Relaxed structures: Im-3m Na(111) on R-3m As(0001)

3 cells of Na(111) on 7 of As(0001), with [1-21] along [41-50]; the film is strained by −2.8% and −2.8% in the plane and +2.0% along its normal. The learned potential PET-MAD placed the film on the substrate, for up to three pairs of terminations. DFT then relaxed up to 6 Å on each side of the interface, with the rest of the substrate held and the rest of the film rigid, and the same atoms of each slab alone.

The interface (As56Na30), relaxed in r2SCAN+rVV10:
86
Lattice="-1.8827 9.7827 0 -7.5307 -6.5218 0 0 0 38.4" pbc="T T F"
As -7.526 -6.519 6.901
As -5.643 -3.258 6.901
As -7.526 0.003 6.901
As -3.76 0.003 6.901
As -5.643 3.264 6.901
As -1.878 3.264 6.901
As -3.76 6.525 6.901
As -7.527 -2.171 8.194
As -3.761 -2.171 8.194
As -5.644 1.09 8.194
As -1.879 1.09 8.194
As -7.527 4.351 8.194
As -3.761 4.351 8.194
As -1.879 7.612 8.194
As -7.53 -4.348 10.492
As -5.647 -1.087 10.492
As -1.882 -1.087 10.492
As -7.53 2.174 10.492
As -3.765 2.174 10.492
As -5.647 5.435 10.492
As -1.882 5.435 10.492
As -5.648 -3.261 11.772
As -7.531 0 11.772
As -3.765 0 11.772
As 0 0 11.772
As -5.648 3.261 11.772
As -1.883 3.261 11.772
As -3.765 6.522 11.772
As -7.531 -2.174 14.063
As -3.765 -2.174 14.063
As -5.648 1.087 14.063
As -1.883 1.087 14.063
As -7.531 4.348 14.063
As -3.765 4.348 14.063
As -1.883 7.609 14.063
As -7.539 -4.349 15.339
As -5.658 -1.09 15.34
As -1.891 -1.09 15.338
As -7.542 2.17 15.338
As -3.771 2.17 15.338
As -5.66 5.435 15.338
As -1.891 5.432 15.338
As -5.619 -3.261 17.52
As -7.515 0.016 17.515
As -3.752 -0.005 17.52
As -9.394 3.276 17.534
As -5.625 3.262 17.492
As -1.869 3.256 17.52
As -3.738 6.516 17.526
As -7.521 -2.17 18.802
As -3.737 -2.177 18.81
As -5.633 1.113 18.792
As -1.886 1.077 18.813
As -7.488 4.337 18.802
As -3.773 4.335 18.803
As -1.876 7.627 18.81
Na -7.454 -4.431 20.971
Na -5.588 -0.989 20.976
Na -1.966 5.452 20.976
Na -7.599 1.993 21.169
Na -3.554 2.212 21.198
Na -5.744 5.593 21.184
Na -1.874 -1.086 21.321
Na -7.531 -2.177 23.509
Na -5.692 3.234 23.593
Na -7.43 -5.917 24.148
Na -3.324 6.06 24.147
Na -4.426 -0.196 24.159
Na -4.702 -3.484 25.374
Na -7.881 0.935 25.372
Na -2.587 2.505 25.365
Na -7.562 -2.192 26.791
Na -1.914 -1.105 26.791
Na -5.679 3.243 26.791
Na -6.935 -5.452 28.071
Na -5.052 -0.017 28.071
Na -3.169 5.418 28.071
Na -4.423 -3.277 29.355
Na -8.188 1.071 29.355
Na -2.54 2.158 29.355
Na -7.565 -2.194 30.346
Na -1.917 -1.107 30.346
Na -5.682 3.241 30.346
Na -6.938 -5.463 31.647
Na -5.055 -0.028 31.647
Na -3.172 5.407 31.647

The strained slab of Im-3m Na(111) alone (Na30), relaxed in r2SCAN+rVV10:
30
Lattice="-1.8827 9.7827 0 -7.5307 -6.5218 0 0 0 24" pbc="T T F"
Na -6.99 -5.569 6.562
Na -5.21 0.066 6.573
Na -3.077 5.414 6.553
Na -4.434 -3.298 7.776
Na -2.559 2.145 7.931
Na -8.258 1.077 8.1
Na -7.538 -2.228 8.849
Na -2.022 -1.113 8.891
Na -5.683 3.266 8.871
Na -6.971 -5.476 10.191
Na -5.082 -0.013 10.199
Na -3.152 5.432 10.187
Na -4.443 -3.308 11.439
Na -2.571 2.148 11.509
Na -8.194 1.062 11.595
Na -7.571 -2.198 12.591
Na -1.923 -1.111 12.591
Na -5.688 3.237 12.591
Na -6.943 -5.458 13.871
Na -5.061 -0.023 13.871
Na -3.178 5.412 13.871
Na -4.432 -3.282 15.155
Na -8.197 1.066 15.155
Na -2.549 2.152 15.155
Na -7.574 -2.2 16.146
Na -1.926 -1.113 16.146
Na -5.691 3.235 16.146
Na -6.947 -5.469 17.447
Na -5.064 -0.034 17.447
Na -3.181 5.401 17.447
